Relaxed structures: amorphous Zn66Hf25W9 oxide

A learned potential made each cell by melting and quenching, and DFT then relaxed it at 0 K.

A cell of the glass, with its volume free (Hf10O59W4Zn27), relaxed in r2SCAN+rVV10:
100
Lattice="10.9036 0 0 0 10.9036 0 0 0 10.9036" pbc="T T T"
O 5.564 5.078 0.02
Zn 2.57 5.235 0.028
O 8.271 1.949 0.358
O 10.724 2.824 0.376
Zn 4.835 3.351 0.357
O 8.451 4.768 0.374
O 10.361 10.67 0.373
Hf 6.935 6.375 0.542
O 3.654 8.899 0.548
Zn 9.369 9.083 0.547
Hf 5.683 9.193 0.465
Hf 9.957 6.159 0.944
Zn 6.857 0.928 1.199
O 7.576 9.444 1.375
O 2.092 0.931 1.496
O 5.172 2.109 1.708
O 2.577 6.046 1.731
O 5.586 7.429 1.662
Hf 9.26 3.184 1.82
O 10.545 7.89 1.766
Zn 3.853 0.63 1.868
Zn 0.375 0.495 2.118
O 8.123 6.461 2.23
Hf 3.57 7.654 2.228
O 10.388 4.813 2.425
O 5.031 10.129 2.495
O 9.902 1.707 2.885
Zn 7.917 8.253 2.906
Zn 1.346 5.155 2.957
O 7.715 3.694 3.061
O 6.997 0.778 3.204
O 2.37 3.491 3.176
O 2.139 8.665 3.181
Zn 6.166 2.693 3.348
O 10.703 10.303 3.643
Hf 0.162 8.325 3.678
Zn 8.379 5.321 3.9
Zn 8.938 0.499 4.042
O 4.02 6.994 4.118
O 6.371 8.505 4.126
W 6.022 10.256 4.164
O 9.19 8.091 4.342
O 0.954 6.318 4.48
O 4.735 2.735 4.625
W 2.951 2.868 4.726
O 2.149 1.294 4.953
Zn 2.468 7.667 5.001
Zn 5.556 6.821 5.092
O 4.652 10.427 5.283
O 7.454 10.582 5.322
Zn 0.757 10.891 5.309
O 7.174 6.016 5.359
O 9.534 5.346 5.626
O 0.859 8.748 5.658
O 9.782 0.855 5.818
O 2.382 4.144 5.856
Zn 8.696 7.255 5.955
Hf 0.536 5.308 6.293
O 7.959 2.881 6.459
O 10.808 3.244 6.511
Zn 7.9 4.841 6.735
O 2.452 6.77 6.775
W 9.475 2.176 7.042
O 5.299 7.601 6.952
Zn 4.881 9.565 7.037
Zn 7.834 10.398 7.247
O 0.89 10.709 7.27
O 10.756 6.869 7.42
O 8.755 8.647 7.484
Hf 10.901 8.942 7.508
O 3.695 2.086 7.626
O 4.412 5.217 7.802
O 6.043 10.832 7.838
W 3.775 6.997 7.938
Zn 2.13 0.979 7.999
Zn 2.975 3.796 8.148
O 1.288 4.769 8.203
O 9.084 0.646 8.31
O 3.587 8.856 8.299
O 7.544 5.471 8.509
O 9.401 3.092 8.798
Zn 7.9 7.405 8.802
Hf 5.012 1.155 8.964
Zn 5.794 4.784 8.974
Zn 0.917 6.685 9.123
O 0.812 1.809 9.214
O 0.876 8.669 9.267
O 6.022 2.837 9.447
Zn 0.267 3.834 9.563
O 3.051 6.649 9.584
O 3.226 0.421 9.671
Zn 7.839 3.52 9.902
Zn 2.546 9.472 9.946
O 6.328 7.839 10.023
Hf 9.95 1.292 10.128
O 3.11 3.509 10.303
O 5.779 0.156 10.643
O 0.537 5.573 10.65
O 8.824 7.349 10.577
Zn 2.08 1.859 10.756

A cell of the glass, with its volume free (Hf10O59W4Zn27), relaxed in r2SCAN+rVV10:
100
Lattice="10.5271 0 0 0 10.5271 0 0 0 10.5271" pbc="T T T"
O 5.089 2.275 0.006
O 5.251 10.115 0.133
Zn 2.069 6.006 0.339
O 7.898 1.976 0.506
Hf 9.605 8.602 0.465
O 6.541 5.109 0.607
O 0.009 2.34 0.682
O 3.681 4.458 0.761
Zn 1.525 0.2 0.944
O 7.942 7.489 0.881
Zn 6.766 0.381 1.036
O 2.85 9.112 1.032
O 9.565 4.691 1.132
W 3.644 2.697 1.174
O 4.962 7.833 1.442
O 8.622 10.211 1.488
Zn 4.977 5.743 1.613
Zn 8.042 5.647 1.807
Hf 9.225 1.619 2.1
O 0.136 8.238 2.096
O 3.013 0.831 2.179
O 1.721 5.823 2.223
O 2.135 3.148 2.438
Zn 6.707 7.972 2.479
O 4.8 2.716 2.626
O 5.822 0.013 2.71
O 0.36 0.475 2.7
Zn 0.37 4.445 2.691
Hf 3.989 9.567 2.731
Zn 9.737 9.522 3.312
O 7.679 2.058 3.408
O 7.213 6.191 3.448
O 10.199 2.865 3.515
O 4.484 5.628 3.491
Hf 1.055 7.185 3.573
Zn 2.915 4.532 3.682
O 8.088 8.631 3.747
Hf 1.9 1.549 3.831
O 9.986 5.894 3.83
O 2.681 8.415 3.809
Hf 5.81 1.61 4.01
O 5.26 8.403 4.032
O 3.703 0.555 4.505
Zn 8.687 3.392 4.604
Zn 6.049 4.966 4.632
Hf 8.618 6.9 4.925
Hf 3.979 7.13 4.937
O 10.344 8.262 4.901
Zn 6.746 9.365 4.923
O 2.189 6.066 5.025
O 2.411 3.133 5.076
O 0.775 0.772 5.348
O 5.58 3.169 5.284
O 7.907 4.966 5.533
O 6.16 0.446 5.707
Zn 3.947 2.729 6.229
O 5.094 5.97 6.179
Zn 0.143 9.614 6.171
O 7.449 8.185 6.334
Zn 4.187 10.334 6.313
O 8.476 2.518 6.356
Zn 1.794 4.715 6.516
O 3.976 8.41 6.569
O 0.003 3.955 6.68
Hf 10.449 1.936 6.78
O 9.46 6.485 6.877
Zn 6.909 1.641 7.106
Zn 5.997 7.333 7.306
O 9.52 0.166 7.383
Hf 8.474 4.426 7.431
O 4.244 1.282 7.586
O 3.465 4.042 7.651
Zn 5.328 4.635 7.72
O 0.87 8.591 7.71
Zn 8.021 9.419 7.722
O 1.501 6.191 7.864
Zn 2.819 7.657 7.918
O 1.366 1.524 8.053
O 6.754 3.314 8.232
O 6.992 5.795 8.167
W 10.445 7.022 8.348
O 7.163 0.367 8.668
Zn 2.844 2.549 8.697
Zn 1.355 10.276 8.734
O 9.457 2.792 8.812
O 9.023 8.205 8.957
O 3.159 9.479 9.011
Zn 5.282 0.836 9.137
O 9.543 5.304 9.062
O 5.657 8.016 9.141
Zn 8.915 0.924 9.46
O 3.396 6.924 9.83
O 1.388 4.308 9.893
Zn 7.015 6.666 9.88
Zn 6.692 3.378 10.246
W 10.259 3.821 10.173
O 0.447 7.162 10.175
W 4.214 8.583 10.25
O 0.038 10.274 10.182
O 2.568 1.794 10.482

A cell of the glass, with its volume free (Hf11O58W3Zn27), relaxed in r2SCAN+rVV10:
99
Lattice="10.6864 0 0 0 10.6864 0 0 0 10.6864" pbc="T T T"
O 10.549 0.336 0.203
O 4.474 6.902 0.223
O 3.929 1.234 0.266
Hf 8.603 4.957 0.537
O 4.197 4.314 0.597
O 1.251 3.285 0.719
Zn 7.133 8.51 0.798
Zn 3.023 2.689 1.113
O 1.998 6.377 1.057
Zn 10.442 2.101 1.214
O 6.757 2.303 1.172
Hf 4.063 10.198 1.172
O 8.11 10.204 1.387
W 3.671 6.46 1.82
Hf 5.624 3.771 2.001
Zn 1.142 4.824 2.017
O 10.005 5.101 1.997
Zn 10.031 10.124 1.959
O 7.363 4.95 2.194
O 0.321 8.631 2.391
O 5.538 0.079 2.542
O 6.475 8.09 2.483
Hf 7.311 0.967 2.564
O 3.635 8.117 2.567
O 9.528 1.307 2.704
O 2.71 10.684 2.671
O 5.005 5.623 2.824
O 4.026 2.765 2.863
O 2.543 5.372 3.192
Zn 1.918 9.081 3.383
Zn 6.839 6.558 3.474
Zn 9.017 5.115 3.587
O 6.555 2.918 3.714
Zn 5.436 8.959 3.763
Zn 10.079 7.951 3.859
Zn 3.666 1.062 4.02
Zn 3.344 3.991 4.274
O 8.687 6.824 4.393
Zn 9.805 0.91 4.59
O 7.665 0.96 4.658
O 9.005 3.687 4.826
O 1.369 7.954 4.962
O 9.876 9.725 4.964
O 4.582 10.204 4.958
O 6.151 7.516 5.166
O 3.141 2.419 5.476
W 7.216 2.847 5.46
Zn 2.381 6.413 5.512
O 0.228 2.11 5.645
O 0.788 4.969 5.67
O 3.977 5.23 5.724
Zn 6.164 0.099 5.817
O 6.689 4.524 5.98
Zn 8.031 7.874 6.03
O 1.899 10.624 6.037
W 10.27 3.843 6.32
O 5.821 2.072 6.363
Hf 0.43 9.151 6.44
Zn 3.504 9.591 6.467
Hf 5.367 6.533 6.716
O 8.475 2.335 6.799
Zn 4.419 3.555 6.761
O 3.644 7.627 6.778
Hf 1.845 1.747 6.935
O 7.321 9.721 6.888
O 9.782 7.769 7.086
Zn 8.637 0.472 7.442
O 9.231 4.833 7.376
O 7.374 6.679 7.646
O 0.53 3.173 7.852
O 10.356 10.47 7.906
Zn 7.342 4.696 7.954
O 1.784 8.76 8.028
O 4.569 10.453 7.956
O 3.337 2.919 8.211
O 5.178 5.073 8.222
O 5.362 7.811 8.534
O 1.952 0.845 8.741
Hf 6.26 9.688 8.751
Hf 9.043 7.259 8.884
Hf 3.35 7.859 8.947
O 7.417 0.796 9.089
Zn 3.849 1.205 9.051
O 2.481 6.104 9.077
Zn 3.614 4.504 9.371
O 8.064 8.931 9.431
Hf 0.987 9.987 9.535
Zn 0.218 3.697 9.663
O 10.057 5.579 9.824
Zn 5.997 6.178 9.792
O 7.112 4.31 9.852
O 10.569 8.241 9.872
Zn 7.434 2.423 10.005
Zn 0.954 6.696 10.194
Zn 8.774 10.572 10.229
O 2.744 9.231 10.442
O 9.278 3.052 10.63
O 7.736 6.726 10.608
O 5.591 9.564 10.647

A cell of the glass, with its volume free (Hf10O59W4Zn27), relaxed in r2SCAN+rVV10:
100
Lattice="10.8404 0 0 0 10.8404 0 0 0 10.8404" pbc="T T T"
O 6.886 8.888 0.023
O 5.598 0.872 0.129
W 5.597 7.66 0.138
Zn 2.383 7.037 0.439
O 2.586 0.051 0.484
O 8.438 0.041 0.65
O 3.987 8.361 0.61
O 0.171 5.139 0.673
O 0.06 10.106 0.742
Zn 3.364 4.029 1.062
Zn 6.858 4.392 1.093
O 8.413 5.491 1.153
W 9.878 6.509 1.283
Zn 9.82 1.221 1.413
O 0.631 2.174 1.355
O 8.948 8.157 1.429
O 0.869 7.561 1.509
O 6.041 6.741 1.575
Zn 5.249 1.906 1.661
O 7.356 2.447 1.674
O 3.05 5.804 1.829
O 5.159 4.084 2.008
Zn 1.945 1.026 2.178
O 3.339 2.317 2.168
Zn 8.239 9.778 2.304
Zn 4.75 5.945 2.91
Zn 0.693 8.927 2.892
Zn 1.556 6.156 3.048
O 10.281 6.16 3.081
O 9.402 1.473 3.324
O 9.836 9.606 3.57
O 1.352 10.766 3.62
O 5.631 1.776 3.702
Hf 7.694 2.407 3.681
O 6.995 9.785 3.703
Hf 4.042 3.13 3.895
O 2.193 4.329 4.062
O 1.653 7.706 4.248
O 7.952 4.247 4.33
O 4.803 7.253 4.312
O 4.009 10.33 4.535
Zn 9.21 5.7 4.586
Zn 3.398 8.545 4.633
Hf 10.468 0.377 4.695
O 4.919 4.674 4.698
O 0.597 2.303 4.928
Zn 8.468 9.033 4.939
Hf 5.88 10.834 4.994
Zn 2.581 0.438 5.342
O 7.506 1.278 5.31
Zn 6.336 7.437 5.437
O 3.427 2.248 5.545
O 8.299 7.162 5.467
W 1.275 3.822 5.597
Zn 6.609 4.585 5.657
O 10.636 4.831 5.732
Zn 4.076 6.121 5.964
Zn 1.369 7.209 6.115
O 9.356 10.294 6.118
O 6.464 9.221 6.224
O 1.025 0.08 6.413
O 2.305 5.36 6.519
O 3.194 7.892 6.564
O 5.876 6.054 6.836
O 5.351 0.54 7.001
Zn 7.937 1.712 7.139
Zn 4.77 2.387 7.113
O 6.633 3.267 7.127
O 9.678 2.416 7.246
O 1.682 3.078 7.276
O 10.749 7.558 7.323
Zn 10.644 9.514 7.313
Zn 8.694 7.206 7.434
Zn 0.445 1.512 7.595
Zn 9.599 4.175 7.834
O 8.242 5.442 8.126
Hf 6.403 9.922 8.078
O 4.355 3.999 8.195
Zn 3.319 8.186 8.403
Hf 2.492 4.603 8.535
Hf 6.335 4.802 8.481
O 8.023 8.682 8.55
O 7.46 0.663 8.77
O 0.349 4.653 8.872
Zn 0.392 6.649 8.997
O 4.881 9.149 9.144
O 10.327 10.112 9.141
O 1.979 9.406 9.186
O 2.426 6.559 9.336
O 0.989 1.454 9.489
O 5.572 6.376 9.713
O 6.686 3.602 10.086
W 1.123 10.604 10.197
O 2.398 3.697 10.324
O 9.99 7.323 10.257
Hf 8.994 9.133 10.336
O 9.338 2.541 10.442
Hf 7.472 1.731 10.502
Hf 0.333 3.346 10.624
Zn 4.317 10.366 10.654

A cell of the glass, with its volume free (Hf10O60W4Zn28), relaxed in r2SCAN+rVV10:
102
Lattice="10.7754 0 0 0 10.7754 0 0 0 10.7754" pbc="T T T"
Zn 9.566 4.835 0.079
Zn 8.913 2.102 0.177
O 2.64 6.153 0.197
Zn 6.044 1.083 0.379
Zn 4.592 6.243 0.353
Zn 3.22 10.579 0.516
O 2.064 1.297 0.579
O 8.249 6.198 0.719
O 9.531 0.482 0.964
O 5.722 7.567 1.214
Zn 8.383 9.796 1.319
Hf 2.307 3.253 1.394
O 9.342 3.528 1.515
Zn 0.493 0.674 1.612
O 1.311 7.908 1.617
O 5.774 2.364 1.795
O 4.045 4.649 1.798
O 6.404 10.309 1.811
O 1.246 4.793 2.173
O 3.578 9.744 2.223
Zn 2.458 6.22 2.278
Hf 7.793 6.518 2.614
O 0.904 2.346 2.68
O 8.35 8.449 2.656
O 6.54 4.786 2.823
Hf 5.251 8.719 2.772
O 3.489 2.527 3.008
W 5.144 3.675 2.99
Hf 10.381 3.918 3.111
O 0.711 10.407 3.23
Zn 6.131 0.788 3.263
O 3.546 7.384 3.348
Hf 2.058 9.002 3.455
O 9.261 5.561 3.638
O 6.206 7.222 3.812
Zn 10.546 0.864 4.349
O 6.109 2.378 4.331
Zn 2.128 2.689 4.303
O 9.477 2.511 4.353
Zn 7.82 9.108 4.417
O 6.027 9.928 4.422
O 0.805 7.827 4.583
O 4.472 4.407 4.65
Zn 4.656 6.467 4.809
Zn 7.811 3.292 4.859
O 1.051 4.321 4.859
O 3.11 9.772 4.99
O 9.298 10.304 5.264
Zn 1.405 6.151 5.509
O 1.309 1.524 5.637
Zn 9.377 5.624 5.613
O 8.461 7.677 5.553
O 7.556 4.897 5.901
Zn 4.998 9.396 5.948
Hf 10.281 8.511 5.99
O 3.164 6.355 6.247
Zn 5.64 2.272 6.25
Zn 8.698 0.848 6.451
Zn 0.652 3.216 6.514
Zn 3.607 4.457 6.536
O 5.392 7.508 6.487
Hf 2.479 0.098 6.594
Zn 7.111 6.748 6.598
O 4.227 1.186 6.782
O 7.528 2.241 6.766
O 10.638 6.612 6.757
O 0.906 9.597 6.896
O 9.828 3.972 7.071
O 5.469 3.928 7.48
O 3.827 9.454 7.593
O 2.084 3.844 7.674
O 6.741 10.198 7.709
Hf 8.076 3.955 7.826
Hf 3.898 7.441 7.952
O 9.192 8.721 8.008
O 9.484 0.479 8.268
O 7.957 6.024 8.317
Zn 4.834 0.33 8.432
O 1.913 0.689 8.493
Zn 9.769 6.862 8.515
O 3.859 5.393 8.683
O 1.951 7.142 8.704
Zn 0.39 10.279 8.658
W 8.105 10.091 8.861
W 4.918 3.852 9.289
Hf 1.856 5.082 9.313
O 5.535 2.168 9.382
O 5.329 7.39 9.393
Zn 1.617 2.143 9.528
O 8.619 3.493 9.66
O 7.603 0.665 10.016
O 0.103 6.21 10.005
Zn 7.185 6.71 9.984
O 0.145 9.06 10.133
O 3.337 3.481 10.218
O 7.714 8.855 10.225
O 2.844 8.861 10.333
O 4.851 10.608 10.266
O 0.885 3.649 10.446
O 5.951 4.812 10.356
W 1.403 7.841 10.55
Zn 5.654 8.932 10.537

A cell of the glass, with its volume free (Hf11O58W3Zn27), relaxed in r2SCAN+rVV10:
99
Lattice="10.5586 0 0 0 10.5586 0 0 0 10.5586" pbc="T T T"
Zn 1.875 0.273 0.052
O 8.851 3.68 0.215
O 8.106 6.258 0.248
O 0.002 10.491 0.19
Hf 4.786 2.379 0.428
O 2.907 9.057 0.539
Hf 4.634 5.643 0.603
O 0.888 2.777 0.732
W 1.801 7.432 0.675
Zn 6.456 10.201 0.665
O 3.186 1.247 1.117
O 3.424 4.006 1.058
O 1.038 5.69 1.096
O 5.876 4.09 1.273
Zn 9.698 5.005 1.44
O 6.059 1.367 1.539
W 7.681 7.535 1.569
O 8.395 9.258 1.626
O 5.924 6.771 1.696
O 3.338 6.79 1.766
O 0.743 8.314 1.847
O 9.367 1.352 2.017
O 5.259 9.373 2.173
Hf 10.258 10.069 2.24
O 9.172 6.719 2.345
Zn 1.911 2.476 2.402
Hf 3.518 10.302 2.556
O 1.41 0.473 2.929
Zn 2.66 5.388 3.131
O 9.552 4.085 3.187
Zn 6.068 4.507 3.222
O 7.164 7.661 3.448
Zn 6.039 1.239 3.474
Hf 4.98 7.727 3.456
O 3.201 8.694 3.624
Hf 8.822 2.273 3.698
O 4.589 5.631 3.729
O 4.169 1.064 3.904
O 1.981 3.711 3.882
Zn 10.2 7.293 3.889
O 6.923 3.016 3.98
O 9.667 9.225 3.988
O 1.313 6.41 4.175
Zn 7.683 9.365 4.197
O 7.679 0.65 4.265
Zn 0.223 4.704 4.487
Zn 1.292 0.872 4.937
O 5.82 9.129 4.886
O 10.134 1.84 5.109
Zn 2.236 7.86 5.17
O 6.668 5.103 5.499
O 1.372 9.61 5.552
Zn 4.854 5.601 5.728
O 4.256 7.455 5.682
Zn 4.053 1.319 5.812
O 9.616 7.228 5.917
Zn 10.017 9.164 5.92
Zn 6.89 3.266 5.972
Zn 2.072 3.936 6.043
Zn 7.945 6.322 6.076
O 2.274 2.012 6.264
O 0.27 4.712 6.432
O 3.949 10.105 6.629
W 5.295 8.895 6.663
O 5.403 2.256 6.845
Zn 9.686 1.411 6.955
O 3.565 4.906 6.979
O 6.681 7.531 7.067
O 1.669 7.468 7.169
O 8.103 2.508 7.322
O 6.533 10.129 7.349
Zn 1.695 9.495 7.441
O 10.143 10.22 7.491
Hf 10.489 6.624 7.848
Zn 9.635 3.906 7.886
Zn 4.556 3.627 8.041
O 8.507 5.562 7.993
Zn 3.237 6.622 8.01
Zn 1.921 1.807 8.156
O 4.477 8.155 8.289
Hf 6.66 1.307 8.357
O 0.034 2.266 8.677
O 9.144 7.942 8.7
O 2.376 0.034 8.798
Hf 7.313 7.054 8.938
O 0.505 5.057 8.981
O 3.106 2.984 9.229
Zn 9.422 9.737 9.237
O 5.959 3.003 9.371
Zn 4.014 9.64 9.432
O 5.802 5.716 9.492
O 8.173 0.783 9.65
O 5.239 0.554 9.721
O 0.953 7.666 9.692
O 3.006 6.051 9.902
Hf 1.811 4.24 10.23
Zn 7.167 4.356 10.267
O 6.877 8.417 10.432
Hf 9.692 1.928 10.536
